Relaxed structures from a DFT study of gaseous As(NMe2)3; name: tris(dimethylamino)arsine

They can include metastable forms and fragments. An ion may have rearranged or come apart. Learned potentials proposed many of the starting structures.

The neutral form of As(NMe2)3 (1 As, 6 C, 18 H and 3 N atoms, singlet), relaxed in ωB97X-D3(BJ):
28
pbc="F F F"
As 0.685 -0.506 0.586
C -1.749 -1.125 1.771
N -0.93 0.006 1.353
C -0.771 0.97 2.434
H -1.842 -1.851 0.952
H -2.76 -0.767 2.034
H -1.339 -1.653 2.657
H -0.321 0.527 3.347
H -1.759 1.375 2.712
H -0.135 1.805 2.109
C -1.144 -0.867 -1.625
N -0.071 -1.414 -0.82
C 0.816 -2.299 -1.547
H -0.77 -0.3 -2.5
H -1.766 -0.198 -1.015
H -1.787 -1.682 -2.006
H 0.262 -3.175 -1.931
H 1.3 -1.804 -2.414
H 1.611 -2.67 -0.881
C 2.521 1.355 -0.386
N 1.136 1.174 0
C 0.213 2.038 -0.706
H 2.693 1.175 -1.467
H 2.855 2.386 -0.165
H 3.166 0.664 0.18
H -0.815 1.839 -0.373
H 0.259 1.9 -1.805
H 0.444 3.098 -0.493

The cation of As(NMe2)3 (1 As, 6 C, 18 H and 3 N atoms, charge +1, doublet), relaxed in ωB97X-D3(BJ):
28
pbc="F F F"
As 0.726 0.127 0.189
C -1.073 -1.23 1.948
N -0.396 0.011 1.591
C -0.133 0.927 2.7
H -1.33 -1.793 1.043
H -2 -0.973 2.484
H -0.459 -1.865 2.611
H 0.457 0.45 3.5
H -1.094 1.261 3.123
H 0.412 1.815 2.345
C 1.254 -2.55 -0.296
N 0.454 -1.402 -0.721
C 0.033 -1.412 -2.117
H 0.643 -3.462 -0.382
H 1.558 -2.439 0.755
H 2.16 -2.674 -0.913
H 0.888 -1.348 -2.812
H -0.493 -2.361 -2.309
H -0.655 -0.579 -2.309
C -1.07 2.275 -0.388
N -0.002 1.4 -0.856
C 0.878 1.971 -1.875
H -0.682 3.167 0.133
H -1.643 2.615 -1.266
H -1.742 1.724 0.282
H 1.674 1.258 -2.139
H 1.346 2.911 -1.538
H 0.287 2.177 -2.782
